Relaxed structures from a DFT study of the fcc Cu(111) / B20 CoSi(001) junction

They can include metastable forms and reference structures, such as a clean host or a free molecule. Learned potentials proposed many of the starting structures, and made any amorphous part.

The stack (40 Co, 70 Cu and 40 Si atoms, net moment 4.1 μB), relaxed in r2SCAN under constraints:
150
Lattice="4.3809 0 0 0 17.6144 0 0 0 33" pbc="T T F"
Cu 1.491 0 6.5
Cu 3.681 1.258 6.5
Cu 1.491 2.516 6.5
Cu 3.681 3.775 6.5
Cu 1.491 5.033 6.5
Cu 3.681 6.291 6.5
Cu 1.491 7.549 6.5
Cu 3.681 8.807 6.5
Cu 1.491 10.065 6.5
Cu 3.681 11.324 6.5
Cu 1.491 12.582 6.5
Cu 3.681 13.84 6.5
Cu 1.491 15.098 6.5
Cu 3.681 16.356 6.5
Cu 2.945 0 8.568
Cu 0.755 1.258 8.568
Cu 2.945 2.516 8.568
Cu 0.755 3.775 8.568
Cu 2.945 5.033 8.568
Cu 0.755 6.291 8.568
Cu 2.945 7.549 8.568
Cu 0.755 8.807 8.568
Cu 2.945 10.065 8.568
Cu 0.755 11.324 8.568
Cu 2.945 12.582 8.568
Cu 0.755 13.84 8.568
Cu 2.945 15.098 8.568
Cu 0.755 16.356 8.568
Cu 0.025 0.003 10.627
Cu 2.208 1.26 10.64
Cu 0.018 2.523 10.644
Cu 2.216 3.777 10.613
Cu 0.018 5.035 10.623
Cu 2.208 6.297 10.625
Cu 0.027 7.555 10.644
Cu 2.221 8.808 10.627
Cu 0.016 10.064 10.626
Cu 2.212 11.328 10.616
Cu 0.03 12.583 10.634
Cu 2.217 13.84 10.637
Cu 0.014 15.101 10.632
Cu 2.213 16.361 10.612
Cu 3.656 1.24 12.696
Cu 1.481 2.549 12.694
Cu 3.682 3.79 12.718
Cu 1.47 5.01 12.667
Cu 3.638 6.297 12.678
Cu 1.503 7.582 12.718
Cu 3.69 8.789 12.736
Cu 1.456 10.055 12.66
Cu 3.647 11.334 12.678
Cu 1.507 12.578 12.719
Cu 3.681 13.801 12.714
Cu 1.457 15.104 12.667
Cu 3.666 16.376 12.69
Cu 1.49 17.584 12.708
Cu 0.776 1.264 14.645
Cu 0.726 6.294 14.605
Cu 2.883 10.063 14.649
Cu 2.924 15.092 14.613
Cu 2.968 2.533 14.707
Cu 2.863 5.036 14.741
Cu 0.693 11.341 14.683
Cu 0.799 13.828 14.75
Cu 2.984 7.575 14.916
Cu 0.772 8.785 14.932
Cu 0.68 16.388 14.877
Cu 2.896 17.607 14.911
Cu 0.714 3.79 15.063
Cu 2.949 12.59 15.077
Co 3.963 1.311 16.733
Si 1.767 2.144 16.673
Co 4.035 5.697 16.721
Si 1.825 6.52 16.671
Co 4.059 10.137 16.724
Si 1.863 10.949 16.667
Co 3.988 14.526 16.724
Si 1.806 15.345 16.669
Si 3.921 3.515 17.311
Si 3.992 7.934 17.293
Si 3.92 16.733 17.284
Si 3.976 12.344 17.354
Co 1.804 4.369 17.543
Co 1.849 8.779 17.508
Co 1.807 13.196 17.531
Co 1.774 17.584 17.525
Si 3.084 1.335 18.835
Co 0.851 2.239 18.809
Si 3.122 5.752 18.825
Co 0.892 6.644 18.793
Si 3.138 10.147 18.827
Co 0.91 11.041 18.8
Si 3.102 14.545 18.837
Co 0.857 15.453 18.801
Si 0.904 4.38 19.646
Si 0.927 8.781 19.63
Si 0.913 13.175 19.648
Si 0.893 17.583 19.643
Co 3.037 3.474 19.712
Co 3.06 7.888 19.701
Co 3.053 12.29 19.708
Co 3.029 16.682 19.708
Co 3.967 1.3 20.968
Si 1.723 2.174 21.038
Co 3.976 5.707 20.972
Si 1.738 6.579 21.03
Co 3.986 10.106 20.973
Si 1.744 10.974 21.035
Co 3.975 14.515 20.969
Si 1.727 15.382 21.039
Si 3.929 7.96 21.841
Si 3.925 12.358 21.845
Si 3.92 16.767 21.848
Co 1.773 0.023 21.886
Si 3.921 3.56 21.851
Co 1.776 4.427 21.887
Co 1.782 8.828 21.888
Co 1.778 13.233 21.889
Si 3.099 1.351 23.221
Co 0.862 2.222 23.174
Si 3.099 5.754 23.221
Co 0.862 6.626 23.174
Si 3.099 10.158 23.221
Co 0.862 11.029 23.174
Si 3.099 14.561 23.221
Co 0.862 15.433 23.174
Si 0.909 4.375 24.04
Si 0.909 8.779 24.04
Si 0.909 13.182 24.04
Si 0.909 17.586 24.04
Co 3.052 3.504 24.088
Co 3.052 7.907 24.088
Co 3.052 12.311 24.088
Co 3.052 16.714 24.088
Co 3.967 1.302 25.361
Si 1.73 2.173 25.409
Co 3.967 5.705 25.361
Si 1.73 6.577 25.409
Co 3.967 10.109 25.361
Si 1.73 10.98 25.409
Co 3.967 14.513 25.361
Si 1.73 15.384 25.409
Si 3.92 3.552 26.228
Si 3.92 7.956 26.228
Si 3.92 12.36 26.228
Si 3.92 16.763 26.228
Co 1.777 0.02 26.275
Co 1.777 4.424 26.275
Co 1.777 8.827 26.275
Co 1.777 13.231 26.275

One of the parted halves (70 Cu atoms), relaxed in r2SCAN with the first 28 atoms held:
70
Lattice="4.3809 0 0 0 17.6144 0 0 0 33" pbc="T T F"
Cu 1.491 0 6.5
Cu 3.681 1.258 6.5
Cu 1.491 2.516 6.5
Cu 3.681 3.775 6.5
Cu 1.491 5.033 6.5
Cu 3.681 6.291 6.5
Cu 1.491 7.549 6.5
Cu 3.681 8.807 6.5
Cu 1.491 10.065 6.5
Cu 3.681 11.324 6.5
Cu 1.491 12.582 6.5
Cu 3.681 13.84 6.5
Cu 1.491 15.098 6.5
Cu 3.681 16.356 6.5
Cu 2.945 0 8.568
Cu 0.755 1.258 8.568
Cu 2.945 2.516 8.568
Cu 0.755 3.775 8.568
Cu 2.945 5.033 8.568
Cu 0.755 6.291 8.568
Cu 2.945 7.549 8.568
Cu 0.755 8.807 8.568
Cu 2.945 10.065 8.568
Cu 0.755 11.324 8.568
Cu 2.945 12.582 8.568
Cu 0.755 13.84 8.568
Cu 2.945 15.098 8.568
Cu 0.755 16.356 8.568
Cu 0.018 0.003 10.632
Cu 2.208 1.262 10.631
Cu 0.018 2.52 10.632
Cu 2.209 3.778 10.632
Cu 0.018 5.036 10.632
Cu 2.208 6.294 10.631
Cu 0.018 7.552 10.631
Cu 2.207 8.811 10.631
Cu 0.017 10.068 10.632
Cu 2.206 11.327 10.632
Cu 0.016 12.585 10.632
Cu 2.207 13.843 10.632
Cu 0.016 15.101 10.633
Cu 2.208 16.36 10.633
Cu 1.473 0.007 12.698
Cu 3.664 1.265 12.698
Cu 1.473 2.524 12.697
Cu 3.665 3.781 12.697
Cu 1.473 5.04 12.696
Cu 3.662 6.297 12.695
Cu 1.472 7.556 12.695
Cu 3.662 8.813 12.696
Cu 1.472 10.071 12.696
Cu 3.662 11.329 12.697
Cu 1.471 12.588 12.696
Cu 3.661 13.846 12.696
Cu 1.471 15.105 12.697
Cu 3.663 16.363 12.698
Cu 2.923 0.013 14.746
Cu 0.734 1.271 14.745
Cu 2.925 2.529 14.745
Cu 0.733 3.787 14.743
Cu 2.924 5.045 14.744
Cu 0.734 6.303 14.742
Cu 2.923 7.561 14.744
Cu 0.733 8.818 14.743
Cu 2.924 10.077 14.743
Cu 0.733 11.336 14.743
Cu 2.924 12.594 14.743
Cu 0.733 13.852 14.743
Cu 2.923 15.109 14.744
Cu 0.735 16.369 14.744

One of the parted halves (40 Co and 40 Si atoms), relaxed in r2SCAN with the first 32 atoms held:
80
Lattice="4.3809 0 0 0 17.6144 0 0 0 33" pbc="T T F"
Si 3.099 1.351 23.221
Co 0.862 2.222 23.174
Si 3.099 5.754 23.221
Co 0.862 6.626 23.174
Si 3.099 10.158 23.221
Co 0.862 11.029 23.174
Si 3.099 14.561 23.221
Co 0.862 15.433 23.174
Si 0.909 4.375 24.04
Si 0.909 8.779 24.04
Si 0.909 13.182 24.04
Si 0.909 17.586 24.04
Co 3.052 3.504 24.088
Co 3.052 7.907 24.088
Co 3.052 12.311 24.088
Co 3.052 16.714 24.088
Co 3.967 1.302 25.361
Si 1.73 2.173 25.409
Co 3.967 5.705 25.361
Si 1.73 6.577 25.409
Co 3.967 10.109 25.361
Si 1.73 10.98 25.409
Co 3.967 14.513 25.361
Si 1.73 15.384 25.409
Si 3.92 3.552 26.228
Si 3.92 7.956 26.228
Si 3.92 12.36 26.228
Si 3.92 16.763 26.228
Co 1.777 0.02 26.275
Co 1.777 4.424 26.275
Co 1.777 8.827 26.275
Co 1.777 13.231 26.275
Si 1.822 2.138 16.714
Si 1.822 6.541 16.714
Si 1.822 10.945 16.714
Si 1.822 15.349 16.714
Co 4.002 1.328 16.757
Co 4.002 5.732 16.757
Co 4.002 10.136 16.757
Co 4.002 14.539 16.757
Si 3.942 3.534 17.318
Si 3.942 7.937 17.318
Si 3.942 12.341 17.318
Si 3.942 16.744 17.318
Co 1.789 4.378 17.543
Co 1.789 8.782 17.543
Co 1.789 13.185 17.543
Co 1.789 17.589 17.543
Si 3.105 1.344 18.841
Co 0.877 2.228 18.829
Si 3.105 5.747 18.841
Co 0.877 6.631 18.83
Si 3.105 10.151 18.841
Co 0.877 11.035 18.83
Si 3.105 14.554 18.841
Co 0.877 15.439 18.829
Si 0.899 4.373 19.647
Si 0.899 8.777 19.648
Si 0.899 13.181 19.648
Si 0.899 17.584 19.647
Co 3.049 3.488 19.707
Co 3.049 7.892 19.707
Co 3.049 12.296 19.707
Co 3.049 16.699 19.707
Co 3.963 1.3 20.993
Si 1.73 2.169 21.035
Co 3.963 5.703 20.993
Si 1.73 6.572 21.035
Co 3.963 10.107 20.993
Si 1.73 10.976 21.035
Co 3.963 14.511 20.993
Si 1.73 15.38 21.035
Si 3.916 3.551 21.846
Si 3.916 7.955 21.846
Si 3.916 12.358 21.846
Si 3.916 16.762 21.846
Co 1.772 0.017 21.893
Co 1.772 4.421 21.893
Co 1.772 8.825 21.893
Co 1.772 13.228 21.893

One of the parted halves (40 Co and 40 Si atoms, net moment 7.2 μB), relaxed in r2SCAN with the first 32 atoms held:
80
Lattice="4.3809 0 0 0 17.6144 0 0 0 33" pbc="T T F"
Si 3.099 1.351 23.221
Co 0.862 2.222 23.174
Si 3.099 5.754 23.221
Co 0.862 6.626 23.174
Si 3.099 10.158 23.221
Co 0.862 11.029 23.174
Si 3.099 14.561 23.221
Co 0.862 15.433 23.174
Si 0.909 4.375 24.04
Si 0.909 8.779 24.04
Si 0.909 13.182 24.04
Si 0.909 17.586 24.04
Co 3.052 3.504 24.088
Co 3.052 7.907 24.088
Co 3.052 12.311 24.088
Co 3.052 16.714 24.088
Co 3.967 1.302 25.361
Si 1.73 2.173 25.409
Co 3.967 5.705 25.361
Si 1.73 6.577 25.409
Co 3.967 10.109 25.361
Si 1.73 10.98 25.409
Co 3.967 14.513 25.361
Si 1.73 15.384 25.409
Si 3.92 3.552 26.228
Si 3.92 7.956 26.228
Si 3.92 12.36 26.228
Si 3.92 16.763 26.228
Co 1.777 0.02 26.275
Co 1.777 4.424 26.275
Co 1.777 8.827 26.275
Co 1.777 13.231 26.275
Co 4.023 1.294 16.695
Si 1.82 2.129 16.665
Co 4.024 5.697 16.694
Si 1.821 6.531 16.663
Co 4.025 10.1 16.695
Si 1.821 10.935 16.664
Co 4.023 14.505 16.694
Si 1.82 15.339 16.664
Si 3.956 3.496 17.253
Si 3.955 7.899 17.253
Si 3.956 12.303 17.251
Si 3.955 16.707 17.252
Co 1.814 4.374 17.552
Co 1.814 8.777 17.552
Co 1.814 13.18 17.552
Co 1.814 17.584 17.554
Si 3.11 1.334 18.821
Co 0.868 2.232 18.815
Si 3.11 5.737 18.82
Co 0.869 6.635 18.814
Si 3.11 10.14 18.82
Co 0.869 11.04 18.814
Si 3.11 14.543 18.82
Co 0.868 15.443 18.814
Si 0.906 4.367 19.638
Si 0.906 8.77 19.638
Si 0.906 13.174 19.638
Si 0.906 17.577 19.638
Co 3.05 3.461 19.705
Co 3.049 7.864 19.703
Co 3.05 12.267 19.703
Co 3.05 16.669 19.703
Co 3.977 1.3 20.968
Si 1.735 2.169 21.041
Co 3.976 5.704 20.967
Si 1.734 6.572 21.041
Co 3.977 10.109 20.966
Si 1.734 10.977 21.042
Co 3.977 14.513 20.967
Si 1.734 15.381 21.042
Si 3.926 3.556 21.848
Si 3.926 7.96 21.845
Si 3.925 12.363 21.846
Si 3.927 16.767 21.845
Co 1.781 0.02 21.885
Co 1.782 4.423 21.884
Co 1.78 8.829 21.884
Co 1.78 13.232 21.884
